Relaxed structures from a DFT study of these cases:
- tricarbonyl(trimethylenemethane)ruthenium adsorbed on a full inhibitor layer of trimethoxy(propyl)silane (bound by Si(nPr)(OMe)3 + H* → SiC5H13O2* + CH4O; 1.6 per nm²) on amorphous Ta2O5 with 4.7 OH per nm²
- the reaction O-H* + Ru(tmm)(CO)3 → O-Ru(CO)3(tmm·H)* (Ru(tmm)(CO)3 = tricarbonyl(trimethylenemethane)ruthenium) at a full inhibitor layer of trimethoxy(propyl)silane (bound by Si(nPr)(OMe)3 + H* → SiC5H13O2* + CH4O; 1.6 per nm²) on amorphous Ta2O5 with 4.7 OH per nm²
- the reaction Ru(tmm)(CO)3 → Ru(tmm)(CO)2* + CO (Ru(tmm)(CO)3 = tricarbonyl(trimethylenemethane)ruthenium) at a full inhibitor layer of trimethoxy(propyl)silane (bound by Si(nPr)(OMe)3 + H* → SiC5H13O2* + CH4O; 1.6 per nm²) on amorphous Ta2O5 with 4.7 OH per nm²
- the reaction [C5H13O2Si]* + Ru(tmm)(CO)3 → [C5H13O2Si]Ru(tmm)(CO)2* + CO (Ru(tmm)(CO)3 = tricarbonyl(trimethylenemethane)ruthenium) at a full inhibitor layer of trimethoxy(propyl)silane (bound by Si(nPr)(OMe)3 + H* → SiC5H13O2* + CH4O; 1.6 per nm²) on amorphous Ta2O5 with 4.7 OH per nm²
- tricarbonyl(trimethylenemethane)ruthenium adsorbed on a full inhibitor layer of trimethoxy(propyl)silane (bound by Si(nPr)(OMe)3 + H* → SiC5H13O2* + CH4O; 1.6 per nm²), less one molecule per cell, on amorphous Ta2O5 with 4.7 OH per nm²
- the reaction O-H* + Ru(tmm)(CO)3 → O-Ru(CO)3(tmm·H)* (Ru(tmm)(CO)3 = tricarbonyl(trimethylenemethane)ruthenium) at a full inhibitor layer of trimethoxy(propyl)silane (bound by Si(nPr)(OMe)3 + H* → SiC5H13O2* + CH4O; 1.6 per nm²), less one molecule per cell, on amorphous Ta2O5 with 4.7 OH per nm²
- the reaction Ru(tmm)(CO)3 → Ru(tmm)(CO)2* + CO (Ru(tmm)(CO)3 = tricarbonyl(trimethylenemethane)ruthenium) at a full inhibitor layer of trimethoxy(propyl)silane (bound by Si(nPr)(OMe)3 + H* → SiC5H13O2* + CH4O; 1.6 per nm²), less one molecule per cell, on amorphous Ta2O5 with 4.7 OH per nm²
- the reaction [C5H13O2Si]* + Ru(tmm)(CO)3 → [C5H13O2Si]Ru(tmm)(CO)2* + CO (Ru(tmm)(CO)3 = tricarbonyl(trimethylenemethane)ruthenium) at a full inhibitor layer of trimethoxy(propyl)silane (bound by Si(nPr)(OMe)3 + H* → SiC5H13O2* + CH4O; 1.6 per nm²), less one molecule per cell, on amorphous Ta2O5 with 4.7 OH per nm²

They can include metastable forms and reference structures, such as a clean host or a free molecule. Learned potentials proposed many of the starting structures, and made any amorphous part.

A slab (C17H42O73RuSi2Ta24), relaxed in r2SCAN+rVV10 with the first 49 atoms held:
159
Lattice="11.1278 0 0 -0.443 11.4116 0 0 0 30" pbc="T T F"
H 3.724 9.519 6
H 2.882 7.387 6.176
O 2.842 9.295 6.318
O 2.924 6.495 6.567
H 0.595 9.244 6.573
H 1.854 0.684 7.546
O 0.745 9.534 7.479
H 6.773 5.905 7.679
O 9.882 7.999 7.74
O 7.698 6.181 7.752
O 4.599 10.291 7.785
O 2.536 0.328 8.125
O 4.84 5.154 8.054
Ta 2.679 9.712 8.248
Ta 3.183 6.081 8.387
O 7.596 0.341 8.471
O 9.711 10.951 8.577
H 5.228 4.593 8.747
O 1.61 5.16 8.701
O 10.525 2.332 8.774
O 10.202 5.142 8.752
Ta 9.133 6.652 8.841
O 3.209 7.957 8.753
Ta 5.841 0.005 9.033
O 1.934 2.64 8.963
Ta 10.502 9.309 9.037
O 4.866 1.625 9.154
Ta 9.224 1.087 9.33
Ta 0.371 3.85 9.551
O 7.918 2.576 9.663
O 1.227 9.525 9.707
Ta 3.028 1.444 9.814
O 8.508 8.423 9.819
O 3.427 10.754 9.916
O -0.254 7.551 10.129
O 3.652 5.793 10.381
O 8.093 5.995 10.474
O 5.946 4.169 10.618
O 5.814 10.594 10.649
Ta 7.89 4.029 10.814
O 9.86 3.814 10.904
O 9.649 0.663 11.041
O 5.704 8.032 10.97
O 10.435 9.963 11.014
O 1.763 1.004 11.234
O 3.557 2.826 11.165
O 1.224 3.877 11.188
Ta 7.494 7.897 11.373
O 2.809 8.551 11.393
Ta 4.321 4.606 11.556
Ta 0.804 8.415 11.564
Ta 4.37 9.515 11.596
Ta -0.204 11.399 12.213
O 1.28 6.795 12.497
O 7.691 9.4 12.482
O 3.784 11.193 12.526
O -0.047 2.017 12.559
O 8 3.52 12.583
Ta 1.945 2.713 12.712
O 10.221 8.091 12.712
O 1.009 9.983 12.713
Ta 10.04 3.603 12.947
O 5.387 5.448 12.914
O 2.915 4.619 12.968
O 9.959 5.44 12.981
O 7.692 6.826 13.003
O 4.807 8.973 13.344
O 3.567 2.303 13.685
O 9.726 11.071 13.687
O 1.642 0.874 13.761
O 0.759 3.922 13.783
Ta 3.501 0.392 14.092
Ta 1.736 5.809 14.098
Ta 9.643 7.029 14.091
O 7.256 0.058 14.192
Ta 8.189 10.185 14.173
Ta 6.507 5.908 14.343
O 2.999 7.144 14.545
O 9.4 3.166 14.73
O 0.131 6.634 14.949
O 8.675 8.5 14.978
O 2.941 10.076 15.019
O 8.375 5.694 15.139
Ta 4.085 8.571 15.142
O 5.644 7.184 15.265
O 4.887 0.825 15.414
O 6.353 4.33 15.41
H 0.452 2.369 15.696
O 2.121 4.914 15.8
Ta 8.144 3.803 15.94
O 5.697 9.719 15.85
H 0.012 11.264 15.871
Ta 6.607 0.408 16.034
O 8.095 10.86 16.152
O 7.411 2.099 16.362
H 2.531 1.199 16.523
H 6.103 9.217 16.586
C 0.766 2.443 16.739
H 4.26 3.631 16.773
H 8.404 10.377 16.926
C 0.374 11.331 16.899
O 3.762 8.22 17.034
C 1.598 1.211 17.108
Si 1.547 4.1 17.077
H 0.976 10.442 17.1
H 7.743 7.235 17.22
H 10.966 2.409 17.327
H 1.297 6.826 17.541
O 8.907 4.31 17.564
H 10.632 11.316 17.561
H 9.871 4.552 17.703
C 4.049 3.515 17.841
O 0.322 4.99 17.766
H 6.484 6.148 17.838
O 6.297 0.08 17.869
H 10.695 6.895 17.926
C 7.049 7.064 18.043
H 1.93 1.289 18.149
H 4.163 2.462 18.115
C 0.5 6.364 18.128
H 3.006 10.72 18.061
O 2.744 3.975 18.187
O 6.19 8.199 18.155
H 4.785 4.095 18.405
Si 4.568 8.179 18.442
H 5.488 10.758 18.407
H 3.633 5.975 18.892
H 6.714 2.071 18.967
H 7.61 6.936 18.971
C 3.17 10.375 19.084
O 8.579 10.437 19.056
H 0.737 6.428 19.191
O 4.406 9.659 19.172
H 2.328 9.748 19.39
H 7.575 3.607 19.529
C 3.96 6.81 19.52
C 8.418 11.341 19.748
C 7.168 2.634 19.773
H 3.232 11.235 19.751
H 3.033 7.187 19.977
O -0.008 2.939 20.183
H 5.794 5.876 20.184
C 10.189 2.346 20.485
H 5.958 0.414 20.618
C 4.89 6.303 20.629
H 3.881 4.404 20.88
Ru 8.607 1.376 20.964
C 6.777 2.362 21.117
H 5.225 7.139 21.253
C 6.44 0.999 21.392
C 4.216 5.244 21.493
H 7.962 3.993 21.919
H 3.337 5.654 21.995
C 7.575 3 22.119
H 4.894 4.859 22.257
H 6.239 0.705 22.415
C 9.328 0.469 22.484
H 7.405 2.755 23.16
O 9.291 11.352 23.415

A slab (C17H42O73RuSi2Ta24), relaxed in r2SCAN+rVV10 with the first 49 atoms held:
159
Lattice="11.1278 0 0 -0.443 11.4116 0 0 0 30" pbc="T T F"
H 3.724 9.519 6
H 2.882 7.387 6.176
O 2.842 9.295 6.318
O 2.924 6.495 6.567
H 0.595 9.244 6.573
H 1.854 0.684 7.546
O 0.745 9.534 7.479
H 6.773 5.905 7.679
O 9.882 7.999 7.74
O 7.698 6.181 7.752
O 4.599 10.291 7.785
O 2.536 0.328 8.125
O 4.84 5.154 8.054
Ta 2.679 9.712 8.248
Ta 3.183 6.081 8.387
O 7.596 0.341 8.471
O 9.711 10.951 8.577
H 5.228 4.593 8.747
O 1.61 5.16 8.701
O 10.525 2.332 8.774
O 10.202 5.142 8.752
Ta 9.133 6.652 8.841
O 3.209 7.957 8.753
Ta 5.841 0.005 9.033
O 1.934 2.64 8.963
Ta 10.502 9.309 9.037
O 4.866 1.625 9.154
Ta 9.224 1.087 9.33
Ta 0.371 3.85 9.551
O 7.918 2.576 9.663
O 1.227 9.525 9.707
Ta 3.028 1.444 9.814
O 8.508 8.423 9.819
O 3.427 10.754 9.916
O -0.254 7.551 10.129
O 3.652 5.793 10.381
O 8.093 5.995 10.474
O 5.946 4.169 10.618
O 5.814 10.594 10.649
Ta 7.89 4.029 10.814
O 9.86 3.814 10.904
O 9.649 0.663 11.041
O 5.704 8.032 10.97
O 10.435 9.963 11.014
O 1.763 1.004 11.234
O 3.557 2.826 11.165
O 1.224 3.877 11.188
Ta 7.494 7.897 11.373
O 2.809 8.551 11.393
Ta 4.322 4.607 11.557
Ta 0.804 8.415 11.565
Ta 4.371 9.514 11.597
Ta -0.204 11.4 12.211
O 1.28 6.795 12.503
O 7.693 9.401 12.481
O 3.788 11.195 12.525
O -0.047 2.018 12.559
O 8 3.518 12.583
Ta 1.946 2.713 12.709
O 10.22 8.091 12.715
O 1.007 9.982 12.713
Ta 10.039 3.603 12.949
O 5.386 5.455 12.913
O 2.915 4.619 12.969
O 9.956 5.441 12.984
O 7.691 6.827 13.005
O 4.807 8.971 13.345
O 3.568 2.304 13.686
O 9.724 11.078 13.684
O 1.645 0.874 13.753
O 0.76 3.923 13.78
Ta 3.503 0.394 14.09
Ta 1.733 5.805 14.102
Ta 9.641 7.028 14.094
O 7.247 0.04 14.199
Ta 8.191 10.185 14.172
Ta 6.504 5.913 14.345
O 3.001 7.134 14.549
O 9.404 3.175 14.735
O 0.129 6.635 14.953
O 8.674 8.501 14.981
O 2.939 10.074 15.008
O 8.37 5.697 15.145
Ta 4.079 8.568 15.142
O 5.643 7.189 15.27
O 4.882 0.822 15.423
O 6.344 4.33 15.403
H 0.493 2.33 15.635
H 0.137 11.207 15.725
O 2.106 4.904 15.808
Ta 8.132 3.801 15.937
O 5.679 9.718 15.874
Ta 6.597 0.399 16.045
O 8.096 10.856 16.157
O 7.411 2.09 16.339
H 2.567 1.171 16.536
H 6.086 9.212 16.605
C 0.776 2.391 16.687
H 4.283 3.655 16.807
C 0.409 11.271 16.779
H 8.439 10.365 16.911
O 3.736 8.219 17.03
H 1 10.386 17.027
C 1.601 1.156 17.066
Si 1.539 4.052 17.064
H 10.957 2.342 17.243
H 7.689 7.178 17.264
H 10.615 11.246 17.361
O 8.862 4.281 17.583
H 1.272 6.75 17.562
H 9.829 4.495 17.726
O 0.303 4.908 17.781
O 6.305 0.098 17.886
C 4.041 3.48 17.859
H 6.391 6.133 17.873
H 10.66 6.812 17.895
H 1.874 1.206 18.126
H 4.149 2.414 18.079
C 0.461 6.289 18.131
C 6.98 7.032 18.079
H 2.94 10.756 18.11
O 2.723 3.922 18.187
O 6.154 8.194 18.175
Si 4.526 8.201 18.447
H 5.43 10.814 18.43
H 4.755 4.03 18.479
H 8.41 1.333 18.729
H 3.662 5.973 18.94
H 7.662 10.286 18.94
H 7.525 6.891 19.015
C 3.13 10.387 19.119
H 0.667 6.368 19.2
O 4.379 9.689 19.158
C 9.258 1.252 19.398
H 2.304 9.735 19.42
H 9.861 2.143 19.525
C 3.896 6.859 19.541
C 8.537 10.265 19.577
C 9.428 11.387 19.598
H 8.925 9.288 19.839
H 3.195 11.224 19.811
H 2.918 7.209 19.901
H 5.719 6.073 20.396
C 10.423 11.344 20.624
C 4.764 6.477 20.745
H 0.376 0.796 20.77
H -0.283 10.385 20.904
O 5.74 0.689 21.118
H 3.83 4.549 21.06
C 6.864 0.502 21.213
Ru 8.755 0.233 21.33
H 5.009 7.37 21.33
C 4.079 5.446 21.633
H 3.147 5.844 22.041
C 9.1 1.725 22.473
H 4.713 5.152 22.471
C 8.278 10.296 22.688
O 9.342 2.629 23.131
O 8.278 9.465 23.475

A slab (C17H42O73RuSi2Ta24), relaxed in r2SCAN+rVV10 with the first 49 atoms held:
159
Lattice="11.1278 0 0 -0.443 11.4116 0 0 0 30" pbc="T T F"
H 3.724 9.519 6
H 2.882 7.387 6.176
O 2.842 9.295 6.318
O 2.924 6.495 6.567
H 0.595 9.244 6.573
H 1.854 0.684 7.546
O 0.745 9.534 7.479
H 6.773 5.905 7.679
O 9.882 7.999 7.74
O 7.698 6.181 7.752
O 4.599 10.291 7.785
O 2.536 0.328 8.125
O 4.84 5.154 8.054
Ta 2.679 9.712 8.248
Ta 3.183 6.081 8.387
O 7.596 0.341 8.471
O 9.711 10.951 8.577
H 5.228 4.593 8.747
O 1.61 5.16 8.701
O 10.525 2.332 8.774
O 10.202 5.142 8.752
Ta 9.133 6.652 8.841
O 3.209 7.957 8.753
Ta 5.841 0.005 9.033
O 1.934 2.64 8.963
Ta 10.502 9.309 9.037
O 4.866 1.625 9.154
Ta 9.224 1.087 9.33
Ta 0.371 3.85 9.551
O 7.918 2.576 9.663
O 1.227 9.525 9.707
Ta 3.028 1.444 9.814
O 8.508 8.423 9.819
O 3.427 10.754 9.916
O -0.254 7.551 10.129
O 3.652 5.793 10.381
O 8.093 5.995 10.474
O 5.946 4.169 10.618
O 5.814 10.594 10.649
Ta 7.89 4.029 10.814
O 9.86 3.814 10.904
O 9.649 0.663 11.041
O 5.704 8.032 10.97
O 10.435 9.963 11.014
O 1.763 1.004 11.234
O 3.557 2.826 11.165
O 1.224 3.877 11.188
Ta 7.494 7.897 11.373
O 2.809 8.551 11.393
Ta 4.321 4.607 11.557
Ta 0.805 8.418 11.56
Ta 4.373 9.513 11.597
Ta -0.208 11.4 12.218
O 1.274 6.791 12.486
O 7.692 9.401 12.479
O 3.783 11.194 12.516
O -0.048 2.021 12.556
O 8.004 3.522 12.587
Ta 1.943 2.712 12.708
O 10.218 8.09 12.711
O 1.004 9.98 12.715
O 5.385 5.455 12.912
Ta 10.042 3.604 12.951
O 2.915 4.616 12.967
O 9.962 5.441 12.986
O 7.693 6.825 13.003
O 4.814 8.982 13.346
O 1.632 0.862 13.748
O 3.56 2.292 13.678
O 9.712 11.079 13.688
O 0.765 3.922 13.794
Ta 3.485 0.379 14.079
Ta 1.733 5.814 14.089
Ta 9.64 7.032 14.092
O 7.218 0.029 14.19
Ta 8.177 10.186 14.173
Ta 6.502 5.914 14.343
O 3.004 7.152 14.503
O 9.413 3.155 14.738
O 0.131 6.642 14.947
O 8.665 8.502 14.976
O 2.925 10.066 15.008
O 8.371 5.688 15.139
Ta 4.075 8.566 15.139
O 5.643 7.193 15.266
O 4.844 0.819 15.425
O 6.339 4.337 15.405
H 0.51 2.351 15.726
O 2.154 4.979 15.81
Ta 8.132 3.794 15.924
O 5.66 9.722 15.887
Ta 6.57 0.404 16.034
H 2.154 1.991 16.175
O 8.067 10.867 16.151
O 7.383 2.093 16.326
H 10.675 11.33 16.263
C 1.198 2.368 16.574
H 6.075 9.219 16.616
H 1.198 11.061 16.792
H 8.409 10.427 16.936
H 4.402 3.801 16.975
O 3.725 8.191 17.024
Si 1.619 4.099 17.057
C 0.211 11.389 17.129
H 7.661 7.174 17.245
O 8.879 4.254 17.567
C 0.708 1.407 17.658
H 9.863 4.42 17.686
O 0.287 4.835 17.719
H 1.134 6.745 17.664
O 6.272 0.115 17.878
H 6.385 6.128 17.898
H -0.138 10.681 17.884
H 10.839 1.715 17.996
C 4.045 3.54 17.977
H 4.041 2.448 18.075
H 10.535 6.659 18.066
C 6.971 7.036 18.078
O 2.751 4.076 18.24
C 0.377 6.18 18.213
O 6.14 8.193 18.177
Si 4.513 8.193 18.442
H 2.46 10.093 18.365
H 5.415 10.796 18.389
H 1.357 1.464 18.54
H 4.74 3.943 18.717
H 6.666 2.194 18.931
H 3.642 5.979 18.965
H 7.54 6.915 19.002
O 4.361 9.693 19.131
O 8.647 10.782 19.109
C 3.084 10.33 19.228
H 0.622 6.158 19.276
H 3.246 11.409 19.261
H 7.367 3.791 19.542
C 3.89 6.865 19.558
C 8.869 0.245 19.819
C 7.021 2.789 19.763
H 2.917 7.221 19.927
H 2.578 10.019 20.146
H 5.725 6.084 20.394
H 5.919 0.488 20.532
O 10.84 3.488 20.493
C 9.971 2.772 20.697
C 4.769 6.478 20.753
Ru 8.461 1.647 21.048
C 6.557 2.489 21.08
H 3.869 4.532 21.059
C 6.304 1.104 21.334
H 5.012 7.366 21.346
C 4.099 5.432 21.635
H 7.557 4.202 21.958
H 3.156 5.81 22.039
C 7.236 3.182 22.132
H 6.059 0.795 22.343
H 4.736 5.144 22.474
C 9.158 0.77 22.598
H 7.013 2.921 23.159
O 9.546 0.254 23.542

A slab (C10H36O70Si2Ta24), relaxed in r2SCAN+rVV10 with the first 49 atoms held:
142
Lattice="11.1278 0 0 -0.443 11.4116 0 0 0 30" pbc="T T F"
H 3.724 9.519 6
H 2.882 7.387 6.176
O 2.842 9.295 6.318
O 2.924 6.495 6.567
H 0.595 9.244 6.573
H 1.854 0.684 7.546
O 0.745 9.534 7.479
H 6.773 5.905 7.679
O 9.882 7.999 7.74
O 7.698 6.181 7.752
O 4.599 10.291 7.785
O 2.536 0.328 8.125
O 4.84 5.154 8.054
Ta 2.679 9.712 8.248
Ta 3.183 6.081 8.387
O 7.596 0.341 8.471
O 9.711 10.951 8.577
H 5.228 4.593 8.747
O 1.61 5.16 8.701
O 10.525 2.332 8.774
O 10.202 5.142 8.752
Ta 9.133 6.652 8.841
O 3.209 7.957 8.753
Ta 5.841 0.005 9.033
O 1.934 2.64 8.963
Ta 10.502 9.309 9.037
O 4.866 1.625 9.154
Ta 9.224 1.087 9.33
Ta 0.371 3.85 9.551
O 7.918 2.576 9.663
O 1.227 9.525 9.707
Ta 3.028 1.444 9.814
O 8.508 8.423 9.819
O 3.427 10.754 9.916
O -0.254 7.551 10.129
O 3.652 5.793 10.381
O 8.093 5.995 10.474
O 5.946 4.169 10.618
O 5.814 10.594 10.649
Ta 7.89 4.029 10.814
O 9.86 3.814 10.904
O 9.649 0.663 11.041
O 5.704 8.032 10.97
O 10.435 9.963 11.014
O 1.763 1.004 11.234
O 3.557 2.826 11.165
O 1.224 3.877 11.188
Ta 7.494 7.897 11.373
O 2.809 8.551 11.393
Ta 4.323 4.609 11.56
Ta 0.804 8.414 11.566
Ta 4.37 9.514 11.595
Ta -0.202 11.401 12.209
O 1.284 6.798 12.51
O 7.688 9.408 12.473
O 3.789 11.191 12.527
O -0.05 2.018 12.559
O 7.999 3.515 12.582
Ta 1.943 2.714 12.709
O 10.223 8.09 12.715
O 1.01 9.982 12.71
Ta 10.036 3.604 12.949
O 5.385 5.462 12.917
O 2.914 4.619 12.97
O 9.949 5.442 12.989
O 7.69 6.836 13.011
O 4.804 8.961 13.342
O 3.562 2.303 13.687
O 9.729 11.072 13.682
O 1.639 0.871 13.755
O 0.755 3.924 13.777
Ta 3.496 0.389 14.09
Ta 1.735 5.804 14.108
Ta 9.641 7.033 14.099
O 7.263 0.076 14.185
Ta 8.189 10.19 14.16
Ta 6.501 5.919 14.354
O 3.001 7.128 14.579
O 9.397 3.179 14.736
O 0.129 6.632 14.956
O 8.681 8.516 14.977
O 2.941 10.071 15.002
Ta 4.091 8.57 15.142
O 8.37 5.707 15.153
O 5.64 7.184 15.296
O 4.878 0.827 15.416
O 6.349 4.339 15.405
H 0.434 2.27 15.646
O 2.099 4.875 15.799
O 5.72 9.723 15.815
Ta 8.143 3.82 15.945
H -0.013 11.14 15.865
Ta 6.608 0.429 16.014
O 8.119 10.887 16.133
O 7.391 2.118 16.348
H 2.516 1.096 16.451
H 4.187 3.342 16.6
H 6.062 9.255 16.595
C 0.757 2.345 16.685
H 8.452 10.363 16.866
C 0.384 11.222 16.878
Si 1.559 3.992 17.045
O 3.769 8.29 17.037
C 1.594 1.115 17.052
H 1.015 10.351 17.066
H 10.961 2.315 17.28
H 1.254 6.732 17.491
O 8.904 4.286 17.58
H 10.669 11.197 17.575
C 4.051 3.264 17.683
H 9.867 4.492 17.74
O 0.383 4.864 17.836
O 6.354 0.04 17.854
H 4.141 2.217 17.983
H 1.953 1.204 18.083
O 2.788 3.786 18.107
H 4.844 3.834 18.169
C 0.627 6.222 18.225
H 5.792 10.564 18.24
H 10.794 6.736 18.282
H 3.082 10.607 18.276
O 5.812 8.835 18.51
Si 4.283 8.132 18.559
H 3.651 5.804 18.669
H 5.372 6.005 18.828
H 1.11 6.246 19.205
C 4.411 6.405 19.178
C 3.017 10.356 19.339
H 7.603 9.292 19.394
H 7.101 7.595 19.576
C 6.753 8.63 19.566
O 3.347 8.989 19.58
H 1.995 10.53 19.677
H 3.694 11.01 19.895
H 6.31 8.874 20.535
H 3.671 4.131 20.579
C 4.276 6.205 20.694
H 5.404 4.356 20.819
H 3.305 6.588 21.018
C 4.418 4.741 21.092
H 5.022 6.804 21.227
H 4.293 4.605 22.168

A slab (C17H42O73RuSi2Ta24), relaxed in r2SCAN+rVV10 with the first 49 atoms held:
159
Lattice="11.1278 0 0 -0.443 11.4116 0 0 0 30" pbc="T T F"
H 3.724 9.519 6
H 2.882 7.387 6.176
O 2.842 9.295 6.318
O 2.924 6.495 6.567
H 0.595 9.244 6.573
H 1.854 0.684 7.546
O 0.745 9.534 7.479
H 6.773 5.905 7.679
O 9.882 7.999 7.74
O 7.698 6.181 7.752
O 4.599 10.291 7.785
O 2.536 0.328 8.125
O 4.84 5.154 8.054
Ta 2.679 9.712 8.248
Ta 3.183 6.081 8.387
O 7.596 0.341 8.471
O 9.711 10.951 8.577
H 5.228 4.593 8.747
O 1.61 5.16 8.701
O 10.525 2.332 8.774
O 10.202 5.142 8.752
Ta 9.133 6.652 8.841
O 3.209 7.957 8.753
Ta 5.841 0.005 9.033
O 1.934 2.64 8.963
Ta 10.502 9.309 9.037
O 4.866 1.625 9.154
Ta 9.224 1.087 9.33
Ta 0.371 3.85 9.551
O 7.918 2.576 9.663
O 1.227 9.525 9.707
Ta 3.028 1.444 9.814
O 8.508 8.423 9.819
O 3.427 10.754 9.916
O -0.254 7.551 10.129
O 3.652 5.793 10.381
O 8.093 5.995 10.474
O 5.946 4.169 10.618
O 5.814 10.594 10.649
Ta 7.89 4.029 10.814
O 9.86 3.814 10.904
O 9.649 0.663 11.041
O 5.704 8.032 10.97
O 10.435 9.963 11.014
O 1.763 1.004 11.234
O 3.557 2.826 11.165
O 1.224 3.877 11.188
Ta 7.494 7.897 11.373
O 2.809 8.551 11.393
Ta 4.326 4.609 11.556
Ta 0.803 8.425 11.558
Ta 4.37 9.514 11.597
Ta -0.213 11.408 12.212
O -0.055 2.026 12.548
O 1.274 6.792 12.471
O 7.695 9.405 12.472
O 3.769 11.184 12.517
O 7.99 3.511 12.584
Ta 1.935 2.718 12.705
O 10.22 8.091 12.716
O 1.007 9.99 12.712
O 5.38 5.474 12.91
Ta 10.019 3.592 12.975
O 2.917 4.613 12.961
O 9.933 5.433 12.988
O 7.686 6.834 13.013
O 4.806 8.974 13.354
O 3.545 2.285 13.681
O 9.712 11.08 13.682
O 1.605 0.874 13.762
O 0.76 3.932 13.781
Ta 3.456 0.367 14.076
Ta 1.729 5.809 14.066
Ta 9.632 7.024 14.087
O 7.213 0.014 14.178
Ta 8.183 10.18 14.166
Ta 6.492 5.914 14.356
O 2.988 7.163 14.509
O 9.429 3.148 14.749
O 0.126 6.623 14.929
O 8.671 8.508 14.981
O 2.92 10.061 15.01
Ta 4.073 8.558 15.14
O 8.361 5.704 15.173
O 5.619 7.168 15.313
O 4.833 0.811 15.398
O 6.329 4.328 15.379
H 0.428 2.568 15.72
O 2.183 4.974 15.771
H 0.271 0.043 15.892
Ta 8.129 3.804 15.948
O 5.683 9.7 15.867
Ta 6.558 0.411 16
O 8.08 10.882 16.139
O 7.346 2.086 16.297
H 4.095 3.165 16.434
H 2.433 1.271 16.486
H 6.058 9.218 16.613
C 0.751 2.602 16.761
C 0.677 0.074 16.905
H 8.45 10.409 16.889
O 3.7 8.26 17.04
C 1.521 1.327 17.1
Si 1.657 4.198 17.086
H 0.804 10.567 17.068
H 10.945 2.623 17.339
H 1.373 7.004 17.277
C 4.193 3.505 17.468
H 4.866 4.368 17.454
H 10.961 0.085 17.602
O 8.77 4.106 17.61
H 6.63 5.852 17.651
H 8.248 6.593 17.714
H 10.778 6.945 17.659
O 6.239 0.071 17.844
O 0.63 5.162 17.927
C 0.635 6.579 17.962
H 1.893 1.387 18.127
H 4.638 2.699 18.06
O 2.95 3.881 18.05
H 2.881 10.902 18.115
H 5.556 10.625 18.247
C 7.339 6.392 18.278
H 6.874 7.353 18.522
Si 3.838 8.299 18.643
H 3.344 5.912 18.853
O 5.326 9.047 18.895
H 0.851 6.924 18.977
O 8.612 0.749 19.236
C 2.689 10.644 19.16
C 8.606 1.885 19.322
H 5.965 4.319 19.352
O 2.72 9.237 19.372
H 1.699 11.006 19.434
C 3.815 6.663 19.495
C 7.606 5.693 19.571
H 4.858 6.334 19.584
Ru 8.861 3.763 19.663
C 10.777 3.512 19.778
H 9.507 6.658 19.809
H 3.436 11.146 19.784
C 6.781 4.624 19.994
O 0.707 3.249 20.107
C 5.816 9.17 20.232
H 6.642 9.882 20.226
C 8.806 5.965 20.261
H 6.178 8.204 20.6
H 2.106 6.888 20.792
H 2.913 4.472 20.856
C 3.162 6.62 20.882
H 5.035 9.532 20.906
H 6.619 4.444 21.05
H 8.847 5.906 21.342
C 8.819 3.407 21.483
C 3.295 5.244 21.525
H 3.599 7.381 21.537
H 4.343 5.014 21.731
H 2.751 5.185 22.471
O 8.775 3.179 22.604
